Relaxed structures: R-3c AlF3(0001) on R-3 NaBiO3(0001)

4 cells of AlF3(0001) on 3 of NaBiO3(0001), with [11-20] along [10-10]; the film is strained by +0.8% and +0.8% in the plane and −0.7% along its normal. The learned potential PET-MAD placed the film on the substrate, for up to three pairs of terminations. DFT then relaxed up to 6 Å on each side of the interface, with the rest of the substrate held and the rest of the film rigid, and the same atoms of each slab alone.

The interface (36 Al, 24 Bi, 108 F, 24 Na and 72 O atoms), relaxed in r2SCAN+rVV10:
264
Lattice="0 9.6631 0 -8.3685 -4.8316 0 0 0 56" pbc="T T F"
Na -5.58 -0.002 7.556
Na -2.791 4.829 7.556
Na -0.001 9.661 7.556
O -7.279 -3.023 8.285
O -4.554 -1.851 8.284
O -7.692 0.036 8.284
O -2.113 0.036 8.284
O -4.49 1.809 8.285
O -7.344 2.981 8.284
O -1.765 2.981 8.284
O -4.902 4.868 8.284
O -1.7 6.64 8.285
Bi -5.578 3.22 9.38
Bi 0.001 3.22 9.38
Bi -2.789 8.052 9.38
Bi -8.367 1.61 9.55
Bi -2.788 1.61 9.55
Bi -5.578 6.442 9.55
O -6.678 -1.796 10.655
O -3.473 -0.055 10.656
O -6.584 1.847 10.655
O -1.004 1.847 10.655
O -3.888 3.036 10.655
O -6.263 4.776 10.656
O -0.684 4.776 10.656
O -3.794 6.679 10.655
O -1.099 7.868 10.655
Na -5.58 -0.001 11.673
Na -0.001 -0.001 11.673
Na -2.791 4.83 11.673
Na -2.789 -1.611 12.545
Na -5.579 3.221 12.545
Na 0 3.221 12.545
O -7.396 -3.474 13.537
O -4.889 -1.521 13.537
O -7.241 0.163 13.537
O -1.662 0.163 13.537
O -4.606 1.358 13.537
O -7.679 3.31 13.537
O -2.1 3.311 13.537
O -4.452 4.995 13.537
O -1.817 6.189 13.537
Bi -5.579 -3.221 14.548
Bi -2.789 1.61 14.548
Bi 0 6.442 14.548
Bi -5.579 0 14.898
Bi 0 0 14.898
Bi -2.789 4.832 14.898
O -6.269 -1.7 15.909
O -3.762 0.253 15.909
O -6.707 1.447 15.909
O -1.127 1.447 15.909
O -3.479 3.132 15.909
O -6.552 5.084 15.909
O -0.973 5.084 15.909
O -3.917 6.279 15.909
O -0.69 7.963 15.909
Na -2.789 -1.611 16.901
Na -5.579 3.221 16.901
Na 0 3.221 16.901
Na -5.579 -3.221 17.755
Na -2.789 1.61 17.755
Na 0 6.442 17.755
O -7.679 -3.132 18.747
O -4.452 -1.447 18.747
O -7.396 -0.253 18.747
O -1.817 -0.253 18.747
O -4.889 1.7 18.747
O -7.241 3.384 18.747
O -1.662 3.385 18.747
O -4.606 4.579 18.747
O -2.1 6.532 18.747
Bi -5.579 0 19.758
Bi 0 0 19.758
Bi -2.789 4.832 19.758
Bi -2.789 -1.611 20.109
Bi -5.579 3.221 20.109
Bi 0 3.221 20.109
O -6.552 -1.358 21.119
O -3.917 -0.163 21.119
O -6.269 1.521 21.119
O -0.69 1.521 21.119
O -3.762 3.474 21.119
O -6.707 4.668 21.119
O -1.127 4.668 21.119
O -3.479 6.353 21.119
O -0.973 8.306 21.119
Na -5.582 -3.216 22.101
Na -2.792 1.614 22.126
Na -0.006 6.445 22.116
Na -5.604 0.024 22.997
Na -0.014 0.011 22.997
Na -2.808 4.841 23
O -7.315 -3.016 24.026
O -4.602 -1.827 23.985
O -7.7 0.067 24.045
O -2.124 0.091 24.021
O -4.507 1.812 24.042
O -7.375 2.995 24.017
O -4.933 4.898 23.998
O -1.707 6.646 24
O -1.807 3.009 24.054
Bi -2.818 -1.587 25.087
Bi -5.601 3.247 25.13
Bi -0.025 3.241 25.152
Bi -5.605 -3.201 25.274
Bi -2.818 1.631 25.328
Bi -0.026 6.471 25.301
O -3.825 6.69 26.327
O -6.683 -1.806 26.391
O -3.515 -0.034 26.383
O -6.642 1.909 26.417
O -1.058 1.876 26.429
O -3.899 3.068 26.393
O -6.263 4.821 26.392
O -0.673 4.826 26.422
O -1.129 7.887 26.358
Na -5.66 0.035 27.135
Na -0.013 0.015 27.147
Na -2.785 4.871 27.133
F -3.96 1.601 28.932
F -3.565 6.259 28.997
F -7.097 -0.414 29.073
F -0.499 8.272 29.26
F -7.578 -3.993 29.39
F -1.446 3.826 29.481
Al -8.308 -0.708 30.143
Al -8.011 4.361 30.34
Al -3.778 1.77 30.518
Al -3.694 6.591 30.564
F -8.276 -2.055 31.337
F -4.886 -2.062 31.282
F -4.035 0.279 31.344
F -4.915 2.777 31.335
F -0.61 5.349 31.276
F -0.798 0.36 31.42
F -2.392 2.277 31.389
F -6.499 4.675 31.361
F -4.006 5.123 31.414
F -2.3 7.192 31.364
F -6.581 -0.135 31.47
F -8.111 2.896 31.525
Al -5.239 -0.607 32.413
Al -0.954 1.813 32.428
Al -0.863 6.687 32.408
Al -5.194 4.205 32.452
F -3.779 -1.088 33.421
F -1.257 3.255 33.448
F -2.043 5.654 33.401
F -7.934 -3.506 33.45
F -6.252 -1.615 33.48
F -5.401 0.846 33.481
F -2.091 0.858 33.479
F -7.93 1.304 33.498
F -6.262 3.243 33.486
F -3.767 3.73 33.454
F -5.431 5.661 33.464
F -1.268 8.078 33.483
Al -6.551 -3.036 34.512
Al -2.38 -0.611 34.491
Al -6.543 1.791 34.512
Al -2.359 4.231 34.488
F -5.156 -2.546 35.536
F -7.666 -2.066 35.537
F -0.972 -0.131 35.536
F -3.482 0.35 35.537
F -6.827 0.353 35.537
F -5.156 2.285 35.536
F -7.666 2.765 35.537
F -2.643 2.768 35.537
F -0.972 4.701 35.536
F -6.827 5.184 35.537
F -3.482 5.181 35.537
F -2.643 7.6 35.537
Al -7.945 -0.614 36.569
Al -3.761 1.801 36.569
Al -7.945 4.217 36.569
Al -3.761 6.633 36.569
F -8.222 -3.995 37.601
F -4.037 -1.579 37.601
F -6.551 -1.099 37.602
F -8.222 0.836 37.601
F -4.879 0.836 37.601
F -2.366 1.317 37.602
F -4.037 3.252 37.601
F -0.695 3.252 37.601
F -6.551 3.732 37.602
F -4.879 5.667 37.601
F -2.366 6.148 37.602
F -0.695 8.083 37.601
Al -5.155 -0.615 38.634
Al -0.971 1.801 38.634
Al -5.155 4.217 38.634
Al -0.971 6.633 38.634
F -7.946 -2.546 39.667
F -5.432 -2.063 39.668
F -3.762 -0.131 39.667
F -6.271 0.35 39.668
F -1.248 0.353 39.668
F -7.946 2.285 39.667
F -5.432 2.768 39.668
F -2.087 2.765 39.668
F -3.762 4.701 39.667
F -6.271 5.181 39.668
F -1.248 5.184 39.668
F -2.087 7.597 39.668
Al -6.55 -3.03 40.7
Al -2.366 -0.614 40.7
Al -6.55 1.801 40.7
Al -2.366 4.217 40.7
F -7.668 -3.996 41.732
F -6.827 -1.579 41.732
F -3.484 -1.58 41.732
F -7.668 0.836 41.732
F -2.643 0.836 41.732
F -5.156 1.316 41.734
F -6.827 3.252 41.732
F -3.484 3.252 41.732
F -0.972 3.732 41.734
F -2.643 5.668 41.732
F -5.156 6.148 41.734
F -0.972 8.564 41.734
Al -7.936 -0.62 42.778
Al -3.765 1.806 42.754
Al -7.936 4.212 42.778
Al -3.765 6.638 42.754
F -8.235 -2.077 43.803
F -4.89 -2.089 43.822
F -0.692 0.343 43.806
F -4.054 0.372 43.791
F -2.37 2.298 43.765
F -4.89 2.742 43.822
F -8.235 2.755 43.803
F -4.054 5.204 43.791
F -0.692 5.174 43.806
F -2.37 7.13 43.765
F -6.538 -0.167 43.865
F -6.538 4.664 43.865
Al -1.022 1.782 44.824
Al -1.022 6.614 44.824
Al -5.069 -0.632 44.859
Al -5.069 4.2 44.859
F -7.948 -3.524 45.844
F -3.669 -1.062 45.811
F -7.948 1.307 45.844
F -3.669 3.77 45.811
F -2.14 0.855 45.873
F -1.229 3.173 45.892
F -2.14 5.687 45.873
F -1.229 8.005 45.892
F -6.209 -1.54 45.987
F -5.394 0.805 45.962
F -6.209 3.292 45.987
F -5.394 5.636 45.962
Al -6.578 -3.045 46.758
Al -6.578 1.786 46.758
Al -2.128 -0.569 47.003
Al -2.128 4.262 47.003
F -0.724 -0.068 47.776
F -0.724 4.764 47.776
F -3.123 -1.132 48.19
F -3.123 3.699 48.19
F -6.575 -3.049 48.37
F -6.575 1.783 48.37

The strained slab of R-3c AlF3(0001) alone (36 Al and 108 F atoms), relaxed in r2SCAN+rVV10:
144
Lattice="0 9.6631 0 -8.3685 -4.8316 0 0 0 33.6" pbc="T T F"
F -3.801 1.849 7.067
F -3.818 6.685 7.079
F -7.155 -0.281 7.258
F -7.062 4.298 7.274
F -1.295 3.736 7.708
F -1.272 8.557 7.707
Al -8.232 -0.638 8.447
Al -8.2 4.143 8.452
Al -3.81 1.864 8.673
Al -3.801 6.694 8.685
F -4.173 0.36 9.448
F -4.987 -1.996 9.482
F -0.715 0.464 9.52
F -4.987 2.846 9.472
F -4.164 5.188 9.455
F -0.751 5.295 9.543
F -8.213 -2.05 9.567
F -2.421 2.294 9.586
F -8.202 2.763 9.597
F -2.419 7.145 9.596
F -6.705 -0.096 9.659
F -6.694 4.751 9.656
Al -5.307 -0.554 10.578
Al -0.965 1.839 10.597
Al -5.303 4.275 10.582
Al -0.972 6.673 10.619
F -3.827 -1.015 11.57
F -5.47 0.889 11.636
F -2.115 0.866 11.62
F -1.31 3.284 11.621
F -3.826 3.808 11.574
F -5.467 5.717 11.642
F -2.121 5.704 11.637
F -1.309 8.117 11.631
F -7.988 -3.483 11.664
F -6.306 -1.56 11.662
F -7.996 1.338 11.68
F -6.314 3.271 11.658
Al -6.599 -3 12.684
Al -2.428 -0.577 12.657
Al -6.599 1.831 12.685
Al -2.427 4.251 12.658
F -5.21 -2.514 13.71
F -7.719 -2.034 13.711
F -1.026 -0.098 13.71
F -6.88 0.385 13.71
F -3.535 0.382 13.711
F -5.21 2.317 13.71
F -7.719 2.798 13.711
F -2.696 2.801 13.71
F -1.026 4.733 13.71
F -6.88 5.216 13.71
F -3.535 5.213 13.711
F -2.696 7.632 13.71
Al -7.998 -0.582 14.742
Al -3.814 1.834 14.742
Al -7.998 4.249 14.742
Al -3.814 6.665 14.742
F -8.275 -3.963 15.775
F -4.091 -1.547 15.775
F -6.604 -1.067 15.776
F -8.275 0.869 15.775
F -4.932 0.868 15.775
F -2.42 1.349 15.776
F -4.091 3.284 15.775
F -0.748 3.284 15.775
F -6.604 3.764 15.776
F -4.932 5.7 15.775
F -2.42 6.18 15.776
F -0.748 8.115 15.775
Al -5.209 -0.582 16.807
Al -1.024 1.833 16.807
Al -5.209 4.249 16.807
Al -1.024 6.665 16.807
F -7.999 -2.514 17.841
F -5.486 -2.031 17.842
F -3.815 -0.098 17.841
F -6.324 0.382 17.842
F -1.301 0.385 17.842
F -7.999 2.317 17.841
F -5.486 2.801 17.842
F -2.14 2.798 17.842
F -3.815 4.733 17.841
F -6.324 5.213 17.842
F -1.301 5.216 17.842
F -2.14 7.629 17.842
Al -6.603 -2.998 18.873
Al -2.419 -0.582 18.873
Al -6.603 1.834 18.873
Al -2.419 4.249 18.873
F -7.722 -3.963 19.906
F -6.88 -1.547 19.906
F -3.537 -1.548 19.906
F -7.722 0.868 19.906
F -2.696 0.869 19.906
F -5.209 1.349 19.907
F -6.88 3.284 19.906
F -3.537 3.284 19.906
F -1.025 3.764 19.907
F -2.696 5.7 19.906
F -5.209 6.18 19.907
F -1.025 8.596 19.907
Al -3.819 1.838 20.928
Al -3.819 6.67 20.928
Al -7.989 -0.587 20.952
Al -7.989 4.244 20.952
F -2.424 2.33 21.939
F -2.424 7.162 21.939
F -4.944 -2.057 21.995
F -8.289 -2.044 21.977
F -6.592 -0.135 22.038
F -4.107 0.404 21.964
F -0.745 0.375 21.979
F -8.289 2.787 21.977
F -4.944 2.775 21.995
F -6.592 4.697 22.038
F -4.107 5.236 21.964
F -0.745 5.206 21.979
Al -5.122 -0.6 23.033
Al -1.075 1.815 22.998
Al -5.122 4.232 23.033
Al -1.075 6.646 22.998
F -8.001 -3.492 24.018
F -3.722 -1.03 23.985
F -2.194 0.888 24.047
F -8.001 1.34 24.018
F -3.722 3.802 23.985
F -2.194 5.719 24.047
F -5.447 0.837 24.136
F -1.283 3.205 24.066
F -5.447 5.669 24.136
F -1.283 8.037 24.066
F -6.262 -1.508 24.161
F -6.262 3.324 24.161
Al -6.631 -3.013 24.932
Al -6.631 1.819 24.932
Al -2.182 -0.537 25.177
Al -2.182 4.295 25.177
F -0.777 -0.036 25.95
F -0.777 4.796 25.95
F -3.177 -1.1 26.364
F -3.177 3.732 26.364
F -6.628 -3.016 26.544
F -6.628 1.815 26.544

The interface (36 Al, 24 Bi, 108 F, 24 Na and 72 O atoms), relaxed in r2SCAN+rVV10:
264
Lattice="0 9.6631 0 -8.3685 -4.8316 0 0 0 56" pbc="T T F"
Na -5.58 -0.002 6.502
Na -2.791 4.829 6.502
Na -0.001 9.661 6.502
O -7.279 -3.023 7.231
O -4.554 -1.851 7.23
O -7.692 0.036 7.23
O -2.113 0.036 7.23
O -4.49 1.809 7.231
O -7.344 2.981 7.23
O -1.765 2.981 7.23
O -4.902 4.868 7.23
O -1.7 6.64 7.231
Bi -5.578 3.22 8.325
Bi 0.001 3.22 8.325
Bi -2.789 8.052 8.325
Bi -8.367 1.61 8.496
Bi -2.788 1.61 8.496
Bi -5.578 6.442 8.496
O -6.678 -1.796 9.601
O -3.473 -0.055 9.602
O -6.584 1.847 9.601
O -1.004 1.847 9.601
O -3.888 3.036 9.601
O -6.263 4.776 9.602
O -0.684 4.776 9.602
O -3.794 6.679 9.601
O -1.099 7.868 9.601
Na -5.58 -0.001 10.619
Na -0.001 -0.001 10.619
Na -2.791 4.83 10.619
Na -2.789 -1.611 11.491
Na -5.579 3.221 11.491
Na 0 3.221 11.491
O -7.396 -3.474 12.483
O -4.889 -1.521 12.483
O -7.241 0.163 12.483
O -1.662 0.163 12.483
O -4.606 1.358 12.483
O -7.679 3.31 12.483
O -2.1 3.311 12.483
O -4.452 4.995 12.483
O -1.817 6.189 12.483
Bi -5.579 -3.221 13.493
Bi -2.789 1.61 13.493
Bi 0 6.442 13.493
Bi -5.579 0 13.844
Bi 0 0 13.844
Bi -2.789 4.832 13.844
O -6.269 -1.7 14.855
O -3.762 0.253 14.855
O -6.707 1.447 14.855
O -1.127 1.447 14.855
O -3.479 3.132 14.855
O -6.552 5.084 14.855
O -0.973 5.084 14.855
O -3.917 6.279 14.855
O -0.69 7.963 14.855
Na -2.789 -1.611 15.847
Na -5.579 3.221 15.847
Na 0 3.221 15.847
Na -5.579 -3.221 16.701
Na -2.789 1.61 16.701
Na 0 6.442 16.701
O -7.679 -3.132 17.693
O -4.452 -1.447 17.693
O -7.396 -0.253 17.693
O -1.817 -0.253 17.693
O -4.889 1.7 17.693
O -7.241 3.384 17.693
O -1.662 3.385 17.693
O -4.606 4.579 17.693
O -2.1 6.532 17.693
Bi -5.579 0 18.704
Bi 0 0 18.704
Bi -2.789 4.832 18.704
Bi -2.789 -1.611 19.055
Bi -5.579 3.221 19.055
Bi 0 3.221 19.055
O -6.552 -1.358 20.065
O -3.917 -0.163 20.065
O -6.269 1.521 20.065
O -0.69 1.521 20.065
O -3.762 3.474 20.065
O -6.707 4.668 20.065
O -1.127 4.668 20.065
O -3.479 6.353 20.065
O -0.973 8.306 20.065
Na -8.367 1.608 21.062
Na -2.79 1.61 21.062
Na -5.58 6.44 21.054
Na -5.577 -0.005 21.943
Na -2.789 4.831 21.94
Na -0.004 9.654 21.939
O -7.272 -3.047 22.949
O -4.567 -1.854 22.966
O -2.1 0.045 22.98
O -7.685 0.051 22.956
O -4.483 1.787 22.975
O -7.364 2.982 22.975
O -1.79 2.977 22.964
O -4.888 4.872 22.966
O -1.696 6.619 22.982
Bi 0.001 3.213 24.048
Bi -5.579 3.214 24.073
Bi -2.79 8.048 24.079
Bi -8.365 1.602 24.247
Bi -2.791 1.605 24.25
Bi -5.58 6.434 24.23
O -6.68 -1.832 25.311
O -3.465 -0.043 25.343
O -6.6 1.845 25.339
O -1.022 1.85 25.33
O -3.878 3.018 25.334
O -6.251 4.788 25.332
O -0.659 4.776 25.327
O -3.827 6.687 25.339
O -1.09 7.842 25.345
Na -8.362 4.833 26.047
Na -2.776 4.841 26.028
Na -5.598 -0.031 26.076
F -1.965 5.77 28.042
F -6.185 -0.771 28.183
Al -1.872 5.995 29.64
Al -6.185 -0.737 29.813
F -7.652 5.081 30.142
F -6.258 1.142 30.233
F -4.239 3.421 30.216
F -6.362 -2.445 30.441
F -0.423 6.577 30.364
F -3.039 6.984 30.383
F -4.592 -0.702 30.469
F -2.089 -0.268 30.502
F -2.067 4.533 30.522
F -7.759 -0.507 30.587
Al -7.327 -3.644 31.448
Al -3.154 -1.138 31.452
Al -7.498 1.109 31.505
Al -3.301 3.607 31.554
F -7.661 2.622 32.43
F -5.951 5.532 32.424
F -7.828 -2.24 32.457
F -4.292 -2.189 32.508
F -0.085 0.225 32.543
F -1.897 3.031 32.469
F -3.533 5.059 32.505
F -1.82 7.893 32.523
F -3.544 0.218 32.578
F -6.113 0.621 32.591
F -4.371 2.59 32.569
F -0.291 5.11 32.622
Al -4.629 6.049 33.55
Al -0.435 8.423 33.516
Al -4.668 1.142 33.587
Al -0.505 3.576 33.557
F -5.772 -2.69 34.568
F -7.455 -0.811 34.579
F -4.933 -0.294 34.627
F -1.548 -0.277 34.581
F -3.275 1.634 34.637
F -5.768 2.121 34.607
F -0.768 2.142 34.587
F -7.422 4.034 34.579
F -1.621 4.513 34.607
F -4.947 4.574 34.572
F -3.254 6.477 34.605
F -0.731 6.97 34.599
Al -6.043 -1.258 35.634
Al -1.859 1.158 35.634
Al -6.043 3.574 35.634
Al -1.859 5.99 35.634
F -7.159 -2.222 36.667
F -4.651 -1.742 36.668
F -6.321 0.191 36.668
F -2.975 0.193 36.667
F -0.466 0.674 36.668
F -7.159 2.609 36.667
F -2.136 2.607 36.668
F -4.651 3.09 36.668
F -6.321 5.022 36.668
F -2.975 5.025 36.667
F -0.466 5.505 36.668
F -2.136 7.438 36.668
Al -7.438 -3.673 37.7
Al -3.254 -1.258 37.7
Al -7.438 1.158 37.7
Al -3.254 3.574 37.7
F -6.043 -3.188 38.732
F -1.859 -0.772 38.732
F -7.715 -0.292 38.734
F -4.372 -0.292 38.732
F -6.043 1.644 38.732
F -3.531 2.124 38.734
F -0.188 2.124 38.732
F -1.859 4.06 38.732
F -7.715 4.54 38.734
F -4.372 4.539 38.732
F -3.531 6.956 38.734
F -0.188 6.955 38.732
Al -4.649 1.158 39.765
Al -0.464 3.574 39.765
Al -4.649 5.99 39.765
Al -0.464 8.406 39.765
F -4.926 -2.225 40.799
F -7.44 -1.742 40.799
F -5.764 0.193 40.798
F -0.742 0.191 40.799
F -3.256 0.674 40.799
F -4.926 2.607 40.799
F -1.58 2.609 40.798
F -7.44 3.09 40.799
F -5.764 5.025 40.798
F -0.742 5.022 40.799
F -3.256 5.505 40.799
F -1.58 7.441 40.798
Al -6.044 -1.257 41.831
Al -1.859 1.158 41.831
Al -6.044 3.574 41.831
Al -1.859 5.99 41.831
F -6.309 -2.712 42.849
F -7.179 -0.28 42.847
F -2.125 4.536 42.849
F -2.995 6.967 42.847
F -4.67 -0.759 42.89
F -2.159 -0.286 42.887
F -0.461 1.606 42.888
F -6.344 2.129 42.887
F -2.954 2.129 42.873
F -4.645 4.021 42.888
F -7.138 4.545 42.873
F -0.485 6.489 42.89
Al -7.405 -3.665 43.918
Al -3.285 -1.264 43.905
Al -7.469 1.152 43.905
Al -3.22 3.582 43.918
F -7.644 -2.176 44.893
F -6.065 0.618 44.913
F -1.833 3.093 44.948
F -3.46 5.072 44.893
F -6.017 5.509 44.948
F -1.881 7.866 44.913
F -4.378 -2.23 44.961
F -3.501 0.211 44.983
F -0.091 0.168 44.989
F -7.685 2.627 44.983
F -4.275 2.584 44.989
F -0.194 5.018 44.961
Al -4.721 1.144 45.912
Al -0.536 8.392 45.912
Al -0.439 3.499 46.014
Al -4.623 5.915 46.014
F -7.377 -0.579 47.028
F -4.693 -0.35 47.011
F -3.192 6.668 47.028
F -0.509 6.897 47.011
F -5.742 -2.715 47.075
F -0.516 2.211 47.075
F -1.557 4.532 47.075
F -4.7 4.627 47.075
F -1.27 -0.464 47.165
F -5.454 1.952 47.165
Al -5.979 -1.191 47.812
Al -1.794 6.056 47.812
F -5.955 -1.144 49.439
F -1.771 6.103 49.439

The strained slab of R-3c AlF3(0001) alone (36 Al and 108 F atoms), relaxed in r2SCAN+rVV10:
144
Lattice="0 9.6631 0 -8.3685 -4.8316 0 0 0 34.56" pbc="T T F"
F -1.805 5.912 6.592
F -6.323 -0.882 6.744
Al -1.849 6.011 8.199
Al -6.225 -0.77 8.361
F -4.13 3.188 8.749
F -6.288 1.109 8.776
F -7.584 4.989 8.757
F -3.048 6.973 8.933
F -6.394 -2.476 9.023
F -4.624 -0.739 9.015
F -0.42 6.576 8.97
F -2.114 -0.279 9.06
F -2.097 4.537 9.05
F -7.779 -0.519 9.174
Al -7.336 -3.671 10.03
Al -3.175 -1.154 10.006
Al -7.5 1.095 10.079
Al -3.289 3.567 10.104
F -7.82 -2.257 11.041
F -7.657 2.62 11.002
F -1.88 3.025 11.015
F -3.555 5.033 11.032
F -5.963 5.513 11.013
F -4.3 -2.209 11.07
F -3.555 0.204 11.133
F -0.111 0.217 11.118
F -4.378 2.594 11.149
F -1.837 7.883 11.09
F -6.122 0.611 11.164
F -0.29 5.101 11.204
Al -4.672 1.133 12.146
Al -0.505 3.562 12.125
Al -4.626 6.027 12.107
Al -0.446 8.407 12.078
F -5.76 -2.703 13.13
F -7.457 -0.826 13.149
F -1.559 -0.293 13.142
F -0.771 2.121 13.145
F -7.429 4.011 13.145
F -4.949 4.557 13.13
F -0.748 6.95 13.146
F -4.938 -0.31 13.178
F -3.272 1.621 13.187
F -5.773 2.103 13.176
F -1.628 4.497 13.175
F -3.244 6.454 13.151
Al -6.045 -1.272 14.192
Al -1.861 1.144 14.192
Al -6.045 3.56 14.192
Al -1.861 5.976 14.192
F -7.161 -2.237 15.225
F -4.652 -1.756 15.226
F -6.322 0.177 15.226
F -2.977 0.179 15.225
F -0.468 0.66 15.226
F -7.161 2.595 15.225
F -2.138 2.592 15.226
F -4.652 3.075 15.226
F -6.322 5.008 15.226
F -2.977 5.011 15.225
F -0.468 5.491 15.226
F -2.138 7.424 15.226
Al -7.44 -3.687 16.258
Al -3.256 -1.272 16.258
Al -7.44 1.144 16.258
Al -3.256 3.56 16.258
F -6.045 -3.202 17.29
F -1.861 -0.786 17.29
F -7.717 -0.306 17.292
F -4.374 -0.306 17.291
F -6.045 1.63 17.29
F -3.533 2.11 17.292
F -0.19 2.109 17.291
F -1.861 4.046 17.29
F -7.717 4.526 17.292
F -4.374 4.525 17.291
F -3.533 6.942 17.292
F -0.19 6.941 17.291
Al -4.651 1.144 18.323
Al -0.466 3.56 18.323
Al -4.651 5.976 18.323
Al -0.466 8.392 18.323
F -4.928 -2.239 19.358
F -7.442 -1.756 19.358
F -5.766 0.179 19.357
F -0.743 0.177 19.358
F -3.258 0.66 19.358
F -4.928 2.592 19.358
F -1.582 2.595 19.357
F -7.442 3.075 19.358
F -5.766 5.011 19.357
F -0.743 5.008 19.358
F -3.258 5.491 19.358
F -1.582 7.426 19.357
Al -6.045 -1.272 20.389
Al -1.861 1.144 20.389
Al -6.045 3.56 20.389
Al -1.861 5.976 20.389
F -6.311 -2.726 21.407
F -4.671 -0.773 21.448
F -7.181 -0.294 21.405
F -2.161 -0.3 21.445
F -0.463 1.591 21.447
F -6.346 2.115 21.445
F -2.956 2.115 21.431
F -4.647 4.007 21.447
F -7.14 4.531 21.431
F -2.127 4.522 21.407
F -0.487 6.475 21.448
F -2.997 6.953 21.405
Al -7.407 -3.68 22.476
Al -3.286 -1.278 22.463
Al -7.471 1.137 22.463
Al -3.222 3.568 22.476
F -7.646 -2.19 23.452
F -4.38 -2.244 23.52
F -3.503 0.197 23.541
F -0.093 0.154 23.548
F -6.067 0.604 23.471
F -7.687 2.613 23.541
F -4.277 2.57 23.548
F -1.835 3.079 23.506
F -0.195 5.003 23.52
F -3.462 5.057 23.452
F -6.019 5.494 23.506
F -1.883 7.851 23.471
Al -4.722 1.13 24.471
Al -0.538 8.377 24.471
Al -0.441 3.485 24.572
Al -4.625 5.901 24.572
F -5.744 -2.73 25.633
F -7.379 -0.593 25.586
F -4.695 -0.364 25.569
F -0.518 2.197 25.633
F -1.559 4.518 25.633
F -4.702 4.613 25.633
F -3.194 6.654 25.586
F -0.511 6.883 25.569
F -1.272 -0.478 25.723
F -5.456 1.938 25.723
Al -5.981 -1.205 26.37
Al -1.796 6.042 26.37
F -5.957 -1.159 27.997
F -1.773 6.089 27.997
